Relaxed structures from a DFT study of interstitial Fe at the 90° Shockley partial in Si (Fd-3m)

They can include metastable forms and reference structures, such as a clean host or a free molecule. Learned potentials proposed many of the starting structures, and made any amorphous part.

The defect in the dipole's cell (FeSi576, net moment 2 μB), relaxed in r2SCAN:
577
Lattice="18.8433 -18.9121 -0.0004 21.0148 18.9121 -0.0003 0 0 15.3992" pbc="T T T"
Si 23.083 -12.989 0.045
Si 18.671 -12.201 0.042
Si 25.256 -12.155 0.035
Si 11.93 -9.848 0.035
Si 14.169 -9.047 0.001
Si 9.705 -5.786 0.049
Si 30.718 5.798 0.048
Si 26.255 9.06 0.001
Si 28.494 9.859 0.035
Si 15.166 12.167 0.031
Si 21.753 12.212 0.042
Si 17.34 12.997 0.044
Si 21.006 -16.15 0.106
Si 16.554 -15.348 0.097
Si 16.456 -12.988 0.051
Si 7.475 -6.654 0.054
Si 9.695 -3.37 0.069
Si 31.789 -2.873 0.123
Si 5.066 -2.747 0.112
Si 35.357 2.759 0.111
Si 8.646 2.898 0.128
Si 30.728 3.382 0.07
Si 4.339 3.57 0.104
Si 32.949 6.665 0.054
Si 23.968 13 0.051
Si 17.244 15.349 0.095
Si 23.869 15.36 0.097
Si 19.419 16.162 0.104
Si 37.945 -0.393 0.197
Si 2.48 0.404 0.198
Si 4.737 -0.391 0.264
Si 35.688 0.403 0.262
Si 31.332 -0.608 0.542
Si 9.089 0.62 0.534
Si 29.067 -0.613 1.42
Si 11.36 0.629 1.422
Si 15.744 -0.395 1.687
Si 22.415 -0.384 1.747
Si 18.007 0.396 1.748
Si 24.677 0.407 1.685
Si 26.368 -5.923 1.841
Si 26.441 -3.59 1.795
Si 13.149 -3.472 1.823
Si 19.901 -3.54 1.822
Si 28.651 -2.886 1.793
Si 15.45 -2.741 1.816
Si 22.137 -2.733 1.811
Si 18.286 2.745 1.811
Si 24.973 2.753 1.815
Si 11.776 2.911 1.782
Si 27.273 3.487 1.821
Si 13.991 3.596 1.799
Si 20.522 3.551 1.822
Si 14.054 5.935 1.839
Si 15.295 -9.837 1.931
Si 21.948 -9.843 1.916
Si 28.51 -9.8 1.861
Si 17.527 -9.053 1.917
Si 24.144 -9.036 1.905
Si 30.75 -6.844 1.862
Si 17.56 -6.69 1.874
Si 24.164 -6.692 1.863
Si 13.085 -5.853 1.879
Si 19.793 -5.899 1.864
Fe 30.731 -4.507 1.859
Si 20.631 5.91 1.863
Si 27.338 5.866 1.878
Si 16.259 6.705 1.862
Si 22.864 6.702 1.873
Si 9.684 6.796 1.857
Si 16.281 9.049 1.905
Si 22.898 9.065 1.917
Si 11.904 9.769 1.858
Si 25.129 9.849 1.93
Si 18.478 9.854 1.916
Si 17.693 -16.141 2.029
Si 19.891 -15.348 2.023
Si 13.092 -13.015 1.985
Si 19.786 -12.992 1.973
Si 15.318 -12.207 1.97
Si 21.984 -12.197 1.963
Si 10.814 -9.024 1.961
Si 10.827 -6.619 1.962
Si 32.93 -5.991 1.965
Si 6.318 -5.885 1.985
Si 32.9 -3.638 2.048
Si 6.244 -3.512 2.024
Si 35.015 -2.747 2.036
Si 8.465 -2.647 2.031
Si 31.959 2.663 2.032
Si 5.436 2.769 2.039
Si 34.18 3.526 2.023
Si 7.565 3.66 2.041
Si 7.505 5.991 1.967
Si 29.596 6.631 1.961
Si 29.61 9.036 1.961
Si 18.44 12.208 1.964
Si 25.106 12.22 1.97
Si 20.637 13.004 1.973
Si 20.532 15.359 2.023
Si 22.729 16.153 2.03
Si 1.409 -0.399 2.117
Si 39.015 0.411 2.116
Si 34.619 -0.404 2.213
Si 5.804 0.422 2.213
Si 8.084 -0.31 2.393
Si 32.338 0.326 2.394
Si 12.374 -0.304 3.417
Si 28.04 0.321 3.41
Si 25.75 -0.394 3.585
Si 14.668 0.406 3.587
Si 16.552 -3.538 3.747
Si 23.205 -3.528 3.738
Si 18.814 -2.75 3.743
Si 25.428 -2.738 3.708
Si 12.024 -2.645 3.739
Si 19.083 -0.399 3.679
Si 21.339 0.41 3.678
Si 14.998 2.749 3.715
Si 28.395 2.66 3.739
Si 21.609 2.761 3.743
Si 17.22 3.54 3.739
Si 23.871 3.55 3.746
Si 10.773 3.759 3.733
Si 18.639 -9.841 3.847
Si 25.228 -9.821 3.835
Si 20.854 -9.047 3.836
Si 27.424 -9.042 3.79
Si 14.198 -6.666 3.808
Si 20.885 -6.688 3.794
Si 27.432 -6.721 3.763
Si 29.656 -6.06 3.775
Si 16.453 -5.901 3.794
Si 23.1 -5.884 3.782
Si 29.622 -3.732 3.782
Si 17.324 5.896 3.782
Si 23.971 5.913 3.793
Si 10.779 6.064 3.771
Si 13 6.737 3.77
Si 19.539 6.7 3.793
Si 26.225 6.679 3.808
Si 13.007 9.058 3.797
Si 19.571 9.059 3.836
Si 15.201 9.84 3.835
Si 21.786 9.852 3.847
Si 16.554 -15.348 3.947
Si 16.456 -12.988 3.901
Si 23.083 -12.99 3.895
Si 18.671 -12.201 3.892
Si 25.256 -12.156 3.885
Si 11.93 -9.848 3.885
Si 14.169 -9.047 3.851
Si 7.475 -6.654 3.904
Si 9.705 -5.786 3.899
Si 9.695 -3.37 3.919
Si 30.726 3.383 3.919
Si 30.717 5.798 3.899
Si 32.949 6.665 3.904
Si 26.255 9.059 3.851
Si 28.494 9.859 3.885
Si 15.167 12.174 3.892
Si 21.753 12.213 3.892
Si 17.342 13 3.896
Si 23.968 13 3.901
Si 23.869 15.36 3.947
Si 21.006 -16.151 3.956
Si 31.784 -2.883 3.978
Si 5.066 -2.747 3.962
Si 37.945 -0.392 4.048
Si 2.479 0.404 4.049
Si 35.358 2.759 3.962
Si 8.647 2.898 3.978
Si 4.339 3.569 3.954
Si 17.245 15.352 3.96
Si 19.42 16.163 3.958
Si 4.737 -0.391 4.114
Si 35.687 0.404 4.115
Si 31.323 -0.61 4.374
Si 9.089 0.62 4.384
Si 29.056 -0.601 5.267
Si 11.36 0.629 5.272
Si 15.744 -0.395 5.537
Si 24.676 0.406 5.536
Si 26.422 -3.586 5.648
Si 22.414 -0.384 5.598
Si 18.006 0.395 5.598
Si 11.776 2.91 5.632
Si 13.991 3.594 5.649
Si 28.521 -9.795 5.712
Si 30.749 -6.785 5.709
Si 17.56 -6.691 5.724
Si 24.167 -6.691 5.711
Si 13.085 -5.853 5.729
Si 19.793 -5.899 5.714
Si 26.374 -5.924 5.687
Si 13.149 -3.472 5.672
Si 19.901 -3.54 5.672
Si 28.628 -2.875 5.665
Si 15.449 -2.741 5.665
Si 22.138 -2.734 5.659
Si 18.286 2.745 5.66
Si 24.973 2.752 5.665
Si 27.273 3.486 5.673
Si 20.522 3.551 5.672
Si 14.054 5.932 5.69
Si 20.631 5.91 5.713
Si 27.338 5.866 5.729
Si 16.26 6.703 5.712
Si 22.864 6.702 5.723
Si 9.686 6.801 5.707
Si 11.905 9.811 5.715
Si 13.09 -13.017 5.834
Si 19.786 -12.992 5.823
Si 15.317 -12.209 5.82
Si 21.984 -12.197 5.813
Si 15.294 -9.838 5.78
Si 21.947 -9.842 5.766
Si 17.526 -9.054 5.767
Si 10.814 -9.024 5.811
Si 24.143 -9.035 5.754
Si 10.827 -6.619 5.811
Si 32.924 -5.983 5.824
Si 6.318 -5.885 5.835
Si 7.508 5.994 5.816
Si 29.596 6.631 5.811
Si 16.282 9.047 5.754
Si 29.61 9.036 5.811
Si 22.898 9.065 5.767
Si 25.129 9.85 5.78
Si 18.478 9.854 5.766
Si 18.442 12.208 5.814
Si 25.106 12.22 5.82
Si 20.639 13.004 5.823
Si 17.694 -16.141 5.879
Si 19.891 -15.348 5.873
Si 32.854 -3.657 5.891
Si 6.244 -3.512 5.874
Si 34.981 -2.761 5.889
Si 8.465 -2.648 5.881
Si 31.956 2.655 5.878
Si 5.437 2.77 5.889
Si 34.178 3.522 5.873
Si 7.566 3.662 5.89
Si 20.534 15.36 5.874
Si 22.731 16.153 5.88
Si 1.409 -0.399 5.967
Si 39.015 0.411 5.967
Si 34.616 -0.413 6.06
Si 5.804 0.423 6.063
Si 8.085 -0.31 6.243
Si 32.334 0.315 6.236
Si 12.374 -0.304 7.267
Si 28.044 0.318 7.268
Si 25.751 -0.393 7.437
Si 14.668 0.405 7.437
Si 19.082 -0.399 7.529
Si 21.338 0.409 7.529
Si 27.423 -9.048 7.639
Si 20.886 -6.689 7.643
Si 27.427 -6.728 7.618
Si 29.646 -6.053 7.619
Si 16.453 -5.902 7.643
Si 23.101 -5.885 7.632
Si 29.652 -3.749 7.593
Si 16.552 -3.539 7.596
Si 23.2 -3.528 7.59
Si 18.813 -2.75 7.592
Si 25.421 -2.736 7.567
Si 12.024 -2.646 7.589
Si 14.998 2.748 7.566
Si 28.397 2.659 7.59
Si 21.609 2.761 7.593
Si 17.22 3.539 7.589
Si 23.87 3.55 7.596
Si 10.773 3.759 7.582
Si 17.325 5.895 7.631
Si 23.971 5.913 7.643
Si 10.78 6.064 7.62
Si 12.999 6.739 7.619
Si 19.539 6.7 7.643
Si 13.003 9.059 7.64
Si 23.083 -12.991 7.745
Si 18.671 -12.201 7.741
Si 25.255 -12.157 7.735
Si 11.93 -9.848 7.734
Si 18.638 -9.841 7.697
Si 25.226 -9.823 7.684
Si 14.169 -9.048 7.701
Si 20.853 -9.047 7.686
Si 14.198 -6.667 7.658
Si 9.705 -5.786 7.748
Si 30.718 5.796 7.748
Si 26.225 6.679 7.658
Si 19.571 9.058 7.686
Si 26.255 9.06 7.701
Si 15.2 9.833 7.684
Si 21.786 9.852 7.697
Si 28.494 9.859 7.735
Si 15.174 12.166 7.74
Si 21.754 12.212 7.742
Si 17.345 13.002 7.746
Si 21.006 -16.151 7.806
Si 16.553 -15.348 7.796
Si 16.455 -12.989 7.751
Si 7.474 -6.654 7.754
Si 9.695 -3.37 7.769
Si 31.778 -2.888 7.828
Si 5.066 -2.747 7.812
Si 35.357 2.757 7.811
Si 8.646 2.898 7.828
Si 30.728 3.38 7.768
Si 4.339 3.569 7.803
Si 32.949 6.665 7.753
Si 23.969 13 7.751
Si 17.24 15.354 7.803
Si 23.87 15.36 7.797
Si 19.417 16.162 7.806
Si 37.942 -0.393 7.897
Si 2.48 0.404 7.899
Si 4.737 -0.391 7.964
Si 35.683 0.401 7.962
Si 31.334 -0.61 8.231
Si 9.089 0.62 8.233
Si 29.063 -0.616 9.12
Si 11.359 0.629 9.121
Si 15.744 -0.397 9.386
Si 22.414 -0.384 9.448
Si 18.007 0.395 9.448
Si 24.676 0.407 9.387
Si 26.372 -5.923 9.539
Si 26.431 -3.585 9.498
Si 13.148 -3.473 9.522
Si 19.899 -3.54 9.522
Si 28.644 -2.896 9.485
Si 15.449 -2.742 9.515
Si 22.135 -2.734 9.511
Si 18.286 2.743 9.51
Si 24.973 2.753 9.515
Si 11.775 2.911 9.482
Si 27.273 3.486 9.522
Si 13.99 3.596 9.499
Si 20.522 3.55 9.522
Si 14.053 5.934 9.54
Si 15.294 -9.838 9.63
Si 21.947 -9.843 9.616
Si 28.521 -9.797 9.561
Si 17.526 -9.054 9.617
Si 24.143 -9.036 9.604
Si 30.738 -6.787 9.558
Si 17.56 -6.691 9.573
Si 24.166 -6.692 9.562
Si 13.085 -5.854 9.579
Si 19.793 -5.9 9.563
Si 20.631 5.909 9.563
Si 27.338 5.866 9.578
Si 16.26 6.702 9.561
Si 22.864 6.702 9.573
Si 9.686 6.799 9.557
Si 16.282 9.045 9.604
Si 22.898 9.065 9.617
Si 11.905 9.809 9.562
Si 25.13 9.85 9.63
Si 18.478 9.854 9.616
Si 17.693 -16.142 9.729
Si 19.89 -15.348 9.722
Si 13.091 -13.017 9.684
Si 19.785 -12.993 9.672
Si 15.318 -12.209 9.67
Si 21.983 -12.197 9.663
Si 10.814 -9.024 9.66
Si 10.827 -6.619 9.661
Si 32.917 -5.983 9.666
Si 6.318 -5.885 9.684
Si 32.858 -3.652 9.74
Si 6.244 -3.512 9.723
Si 34.986 -2.759 9.738
Si 8.465 -2.648 9.73
Si 31.958 2.658 9.73
Si 5.437 2.77 9.739
Si 34.179 3.523 9.723
Si 7.566 3.662 9.74
Si 7.507 5.993 9.666
Si 29.596 6.629 9.661
Si 29.61 9.035 9.66
Si 18.443 12.208 9.664
Si 25.106 12.22 9.67
Si 20.639 13.004 9.673
Si 20.531 15.36 9.723
Si 22.729 16.153 9.729
Si 1.408 -0.399 9.816
Si 39.014 0.41 9.816
Si 34.619 -0.412 9.912
Si 5.804 0.423 9.913
Si 8.085 -0.31 10.093
Si 32.338 0.32 10.091
Si 12.373 -0.304 11.116
Si 28.047 0.319 11.113
Si 25.753 -0.393 11.286
Si 14.668 0.404 11.286
Si 29.653 -3.748 11.429
Si 16.552 -3.539 11.447
Si 23.201 -3.528 11.439
Si 18.813 -2.75 11.443
Si 25.423 -2.737 11.413
Si 12.024 -2.646 11.439
Si 19.083 -0.399 11.379
Si 21.339 0.409 11.379
Si 14.998 2.747 11.414
Si 28.397 2.66 11.438
Si 21.609 2.761 11.443
Si 17.22 3.538 11.438
Si 23.871 3.55 11.446
Si 10.773 3.759 11.433
Si 18.638 -9.841 11.547
Si 25.226 -9.823 11.534
Si 20.853 -9.047 11.536
Si 27.422 -9.048 11.488
Si 14.198 -6.667 11.508
Si 20.886 -6.689 11.493
Si 27.427 -6.727 11.47
Si 29.647 -6.053 11.473
Si 16.453 -5.902 11.493
Si 23.1 -5.885 11.482
Si 17.325 5.894 11.481
Si 23.971 5.912 11.493
Si 10.779 6.064 11.471
Si 12.998 6.741 11.469
Si 19.539 6.699 11.492
Si 26.225 6.679 11.508
Si 13.001 9.062 11.49
Si 19.572 9.058 11.535
Si 15.199 9.832 11.533
Si 21.786 9.852 11.547
Si 16.553 -15.349 11.646
Si 16.455 -12.989 11.601
Si 23.082 -12.991 11.594
Si 18.67 -12.201 11.591
Si 25.255 -12.157 11.585
Si 11.93 -9.848 11.584
Si 14.169 -9.048 11.551
Si 7.474 -6.654 11.604
Si 9.705 -5.786 11.598
Si 9.695 -3.37 11.619
Si 30.728 3.38 11.619
Si 30.718 5.797 11.598
Si 32.949 6.665 11.603
Si 26.255 9.059 11.551
Si 28.494 9.859 11.584
Si 15.171 12.166 11.582
Si 21.754 12.212 11.591
Si 17.343 13.002 11.594
Si 23.969 13 11.601
Si 23.869 15.36 11.646
Si 21.006 -16.151 11.655
Si 31.778 -2.889 11.677
Si 5.066 -2.747 11.661
Si 37.943 -0.393 11.747
Si 2.479 0.404 11.748
Si 35.357 2.757 11.661
Si 8.647 2.898 11.678
Si 4.339 3.569 11.653
Si 17.239 15.354 11.654
Si 19.416 16.162 11.656
Si 4.737 -0.391 11.813
Si 35.685 0.401 11.814
Si 31.336 -0.61 12.083
Si 9.089 0.62 12.083
Si 29.066 -0.606 12.968
Si 11.359 0.628 12.971
Si 15.744 -0.396 13.236
Si 24.679 0.407 13.237
Si 26.425 -3.587 13.347
Si 28.634 -2.887 13.312
Si 22.416 -0.384 13.298
Si 18.006 0.395 13.298
Si 11.776 2.91 13.331
Si 13.991 3.594 13.347
Si 28.521 -9.794 13.411
Si 30.743 -6.777 13.414
Si 17.56 -6.691 13.423
Si 24.166 -6.692 13.412
Si 13.085 -5.853 13.428
Si 19.793 -5.899 13.413
Si 26.372 -5.924 13.392
Si 13.149 -3.473 13.372
Si 19.901 -3.54 13.372
Si 15.449 -2.741 13.365
Si 22.138 -2.734 13.361
Si 18.286 2.744 13.36
Si 24.974 2.752 13.365
Si 27.274 3.486 13.372
Si 20.522 3.551 13.372
Si 14.055 5.931 13.386
Si 20.631 5.91 13.413
Si 27.338 5.866 13.428
Si 16.26 6.701 13.41
Si 22.863 6.702 13.423
Si 9.686 6.802 13.407
Si 11.903 9.817 13.411
Si 13.09 -13.017 13.534
Si 19.786 -12.993 13.522
Si 15.317 -12.209 13.52
Si 21.983 -12.197 13.513
Si 15.294 -9.838 13.48
Si 21.947 -9.843 13.466
Si 17.526 -9.054 13.467
Si 10.814 -9.024 13.51
Si 24.142 -9.036 13.454
Si 10.827 -6.619 13.511
Si 32.922 -5.986 13.511
Si 6.318 -5.885 13.534
Si 7.508 5.994 13.516
Si 29.596 6.631 13.511
Si 16.283 9.045 13.452
Si 29.61 9.035 13.51
Si 22.898 9.065 13.467
Si 25.129 9.85 13.48
Si 18.478 9.853 13.464
Si 18.441 12.207 13.512
Si 25.106 12.22 13.52
Si 20.638 13.003 13.522
Si 17.693 -16.142 13.579
Si 19.891 -15.348 13.572
Si 32.851 -3.66 13.589
Si 6.244 -3.513 13.573
Si 34.978 -2.761 13.587
Si 8.465 -2.648 13.58
Si 31.957 2.656 13.582
Si 5.437 2.77 13.589
Si 34.178 3.522 13.572
Si 7.566 3.662 13.59
Si 20.534 15.359 13.571
Si 22.731 16.153 13.579
Si 1.409 -0.399 13.666
Si 39.015 0.41 13.665
Si 34.619 -0.414 13.763
Si 5.804 0.423 13.762
Si 8.085 -0.31 13.943
Si 32.338 0.316 13.945
Si 12.374 -0.304 14.966
Si 28.053 0.318 14.967
Si 25.757 -0.394 15.136
Si 14.668 0.406 15.136
Si 19.083 -0.399 15.228
Si 21.338 0.41 15.228
Si 27.424 -9.039 15.336
Si 20.886 -6.688 15.343
Si 27.431 -6.717 15.325
Si 29.649 -6.043 15.325
Si 16.453 -5.901 15.343
Si 23.1 -5.884 15.331
Si 29.64 -3.722 15.255
Si 16.552 -3.538 15.296
Si 23.205 -3.527 15.29
Si 18.814 -2.75 15.293
Si 25.428 -2.737 15.267
Si 12.025 -2.645 15.289
Si 14.998 2.749 15.265
Si 28.398 2.659 15.289
Si 21.609 2.761 15.292
Si 17.22 3.54 15.289
Si 23.871 3.55 15.296
Si 10.773 3.758 15.282
Si 17.324 5.896 15.331
Si 23.971 5.913 15.343
Si 10.779 6.064 15.319
Si 13 6.735 15.316
Si 19.539 6.7 15.342
Si 13.008 9.054 15.327
Si 18.639 -9.841 15.397
Si 25.228 -9.82 15.383
Si 20.854 -9.047 15.386
Si 14.198 -6.666 15.358
Si 26.225 6.679 15.357
Si 19.571 9.059 15.385
Si 15.202 9.834 15.381
Si 21.785 9.852 15.397
